Relaxed structures: Pmn21 Cu2MgSiSe4(010) on P63/mmc MnTe(10-10)

1 cell of Cu2MgSiSe4(010) on 2 of MnTe(10-10), with [001] along [0001]; the film is strained by +3.9% and +1.2% in the plane and −2.3% along its normal. The learned potential PET-MAD placed the film on the substrate, for up to three pairs of terminations. DFT then relaxed up to 6 Å on each side of the interface, with the rest of the substrate held and the rest of the film rigid, and the same atoms of each slab alone.

The interface (16 Cu, 8 Mg, 28 Mn, 32 Se, 8 Si and 28 Te atoms), relaxed in r2SCAN+rVV10:
120
Lattice="0 6.5714 0 -8.2253 0 0 0 0 64" pbc="T T F"
Te -6.161 1.645 6.584
Te -2.048 1.645 6.584
Mn -8.22 0.162 7.981
Mn -4.107 0.162 7.981
Mn -8.219 3.128 7.983
Mn -4.106 3.128 7.983
Te -6.166 4.931 9.048
Te -2.053 4.931 9.048
Te -4.113 1.643 10.447
Te 0 1.643 10.447
Mn -6.171 3.305 11.604
Mn -2.058 3.305 11.604
Mn -6.17 6.56 11.607
Mn -2.057 6.56 11.607
Te -4.113 4.928 12.853
Te 0 4.928 12.853
Te -6.169 1.643 14.04
Te -2.056 1.643 14.04
Mn -4.113 0 15.227
Mn 0 0 15.227
Mn -4.113 3.286 15.227
Mn 0 3.286 15.227
Te -6.169 4.928 16.414
Te -2.056 4.928 16.414
Te -4.113 1.643 17.602
Te 0 1.643 17.602
Mn -6.169 0 18.789
Mn -2.056 0 18.789
Mn -6.169 3.286 18.789
Mn -2.056 3.286 18.789
Te -4.113 4.928 19.976
Te 0 4.928 19.976
Te -6.169 1.643 21.163
Te -2.056 1.643 21.163
Mn -4.113 0 22.351
Mn 0 0 22.351
Mn -4.113 3.286 22.351
Mn 0 3.286 22.351
Te -6.169 4.928 23.538
Te -2.056 4.928 23.538
Te -4.113 1.643 24.725
Te 0 1.643 24.725
Mn -6.161 0.028 25.958
Mn -2.066 0.027 25.957
Mn -6.16 3.256 25.954
Mn -2.067 3.256 25.954
Te -0.001 4.926 27.049
Te -4.114 4.926 27.095
Te -6.165 1.627 28.464
Te -2.065 1.627 28.464
Mn -0.004 3.436 29.428
Mn -0.004 6.401 29.447
Mn -4.117 3.433 29.511
Mn -4.117 6.408 29.536
Te -6.21 4.912 30.781
Te -2.024 4.912 30.781
Se -5.972 1.71 33.045
Se -2.259 1.709 33.044
Cu -6.129 4.096 33.331
Cu -2.108 4.095 33.331
Se -4.118 5.191 34.086
Si -4.115 0.95 34.173
Mg -0.003 0.972 34.255
Se -0.005 4.894 34.269
Se -4.113 1.603 36.379
Mg -4.114 4.21 36.447
Si -0.004 4.214 36.472
Se -0.002 1.906 36.654
Cu -6.17 0.893 37.447
Cu -2.057 0.891 37.448
Se -6.364 5.053 37.545
Se -1.866 5.051 37.551
Se -5.987 1.764 39.716
Se -2.224 1.756 39.721
Cu -6.195 4.188 39.813
Cu -2.056 4.168 39.818
Se -4.123 5.196 40.6
Si -4.108 0.933 40.777
Mg -8.212 0.943 40.895
Se -0.012 4.903 40.9
Se -4.123 1.619 42.963
Mg -4.1 4.231 42.975
Si -8.221 4.221 43.086
Se -0.01 1.914 43.267
Cu -6.167 0.889 44.045
Cu -2.082 0.897 44.048
Se -6.339 5.05 44.142
Se -1.873 5.047 44.151
Se -5.987 1.764 46.32
Se -2.224 1.756 46.325
Cu -6.195 4.188 46.417
Cu -2.056 4.168 46.422
Se -4.123 5.196 47.205
Si -4.108 0.933 47.381
Mg -8.212 0.943 47.499
Se -0.012 4.903 47.504
Se -4.123 1.619 49.567
Mg -4.1 4.231 49.579
Si -8.221 4.221 49.691
Se -0.01 1.914 49.872
Cu -6.167 0.889 50.65
Cu -2.082 0.897 50.652
Se -6.339 5.05 50.747
Se -1.873 5.047 50.755
Se -5.987 1.764 52.924
Se -2.224 1.756 52.929
Cu -6.195 4.188 53.021
Cu -2.056 4.168 53.026
Se -4.12 5.194 53.759
Si -4.109 0.923 53.965
Mg -8.214 0.92 54.124
Se -0.01 4.877 54.087
Se -4.116 1.618 56.158
Mg -4.108 4.272 56.166
Si -0.001 4.21 56.298
Se -0.005 1.878 56.541
Cu -6.22 0.612 56.649
Cu -2.018 0.608 56.654
Se -6.352 4.967 57.38
Se -1.873 4.966 57.388

The strained slab of Pmn21 Cu2MgSiSe4(010) alone (16 Cu, 8 Mg, 32 Se and 8 Si atoms), relaxed in r2SCAN+rVV10:
64
Lattice="0 6.5714 0 -8.2253 0 0 0 0 38.4" pbc="T T F"
Se -5.989 1.684 7.048
Se -2.237 1.683 7.046
Cu -6.122 3.909 7.763
Cu -2.114 3.909 7.762
Se -4.117 5.159 7.89
Si -4.113 0.931 8.133
Mg 0 0.989 8.26
Se -0.005 4.902 8.261
Se -4.112 1.565 10.347
Mg -4.113 4.186 10.303
Si -0.003 4.204 10.464
Se -0.001 1.901 10.664
Cu -6.164 0.876 11.416
Cu -2.062 0.874 11.417
Se -6.341 5.036 11.498
Se -1.889 5.033 11.504
Se -5.985 1.763 13.68
Se -2.223 1.755 13.685
Cu -6.194 4.187 13.777
Cu -2.055 4.166 13.782
Se -4.122 5.195 14.565
Si -4.107 0.932 14.742
Mg -8.21 0.942 14.859
Se -0.011 4.902 14.864
Se -4.122 1.617 16.927
Mg -4.099 4.229 16.939
Si -8.22 4.22 17.051
Se -0.009 1.912 17.232
Cu -6.165 0.888 18.01
Cu -2.081 0.895 18.012
Se -6.338 5.048 18.107
Se -1.872 5.046 18.115
Se -5.985 1.763 20.285
Se -2.223 1.755 20.289
Cu -6.194 4.187 20.381
Cu -2.055 4.166 20.386
Se -4.122 5.195 21.169
Si -4.107 0.932 21.346
Mg -8.21 0.942 21.463
Se -0.011 4.902 21.468
Se -4.122 1.617 23.532
Mg -4.099 4.229 23.543
Si -8.22 4.22 23.655
Se -0.009 1.912 23.836
Cu -6.165 0.888 24.614
Cu -2.081 0.895 24.616
Se -6.338 5.048 24.711
Se -1.872 5.046 24.719
Se -5.985 1.763 26.889
Se -2.223 1.755 26.894
Cu -6.194 4.187 26.985
Cu -2.055 4.166 26.99
Se -4.119 5.193 27.724
Si -4.107 0.921 27.929
Mg -8.213 0.919 28.089
Se -0.009 4.876 28.052
Se -4.115 1.617 30.123
Mg -4.107 4.27 30.13
Si 0 4.209 30.262
Se -0.004 1.877 30.505
Cu -6.218 0.611 30.613
Cu -2.016 0.607 30.618
Se -6.351 4.966 31.344
Se -1.871 4.965 31.352
